Relaxed crystal structures

InGa4Sb5 (Imm2), relaxed in r2SCAN+rVV10:
{"group": "Imm2", "cell": {"a": 4.371, "b": 21.874, "c": 6.189}, "sites": [["In", "2a", 0, 0, 0], ["Ga", "4d", 0, 0.2027, 0.0011], ["Ga", "4d", 0, 0.397, 0.9991], ["Sb", "2b", 0, 0.5, 0.2222], ["Sb", "4d", 0, 0.1059, 0.2566], ["Sb", "4d", 0, 0.3001, 0.2562]]}

InAl4As5 (Imm2), relaxed in r2SCAN+rVV10:
{"group": "Imm2", "cell": {"a": 4.058, "b": 20.315, "c": 5.743}, "sites": [["In", "2a", 0, 0, 0], ["Al", "4d", 0, 0.2025, 0.0006], ["Al", "4d", 0, 0.3969, 0.999], ["As", "2b", 0, 0.5, 0.2179], ["As", "4d", 0, 0.1065, 0.2582], ["As", "4d", 0, 0.3, 0.2557]]}

InGa4As5 (Imm2), relaxed in r2SCAN+rVV10:
{"group": "Imm2", "cell": {"a": 4.046, "b": 20.278, "c": 5.737}, "sites": [["In", "2a", 0, 0, 0], ["Ga", "4d", 0, 0.2028, 0.0016], ["Ga", "4d", 0, 0.3967, 0.9995], ["As", "2b", 0, 0.5, 0.2183], ["As", "4d", 0, 0.1065, 0.2578], ["As", "4d", 0, 0.3, 0.2565]]}

InGa4Sb5 (Imm2), relaxed in r2SCAN:
{"group": "Imm2", "cell": {"a": 4.391, "b": 21.977, "c": 6.22}, "sites": [["In", "2a", 0, 0, 0], ["Ga", "4d", 0, 0.2027, 0.0017], ["Ga", "4d", 0, 0.3971, 0.9994], ["Sb", "2b", 0, 0.5, 0.2228], ["Sb", "4d", 0, 0.1058, 0.2569], ["Sb", "4d", 0, 0.3001, 0.2564]]}

Ga4AlSb5 (Imm2), relaxed in r2SCAN+rVV10:
{"group": "Imm2", "cell": {"a": 4.326, "b": 21.623, "c": 6.112}, "sites": [["Al", "2a", 0, 0, 0], ["Ga", "4d", 0, 0.2004, 0.0014], ["Ga", "4d", 0, 0.3995, 0.0007], ["Sb", "2b", 0, 0.5, 0.248], ["Sb", "4d", 0, 0.1006, 0.2514], ["Sb", "4d", 0, 0.3, 0.2521]]}
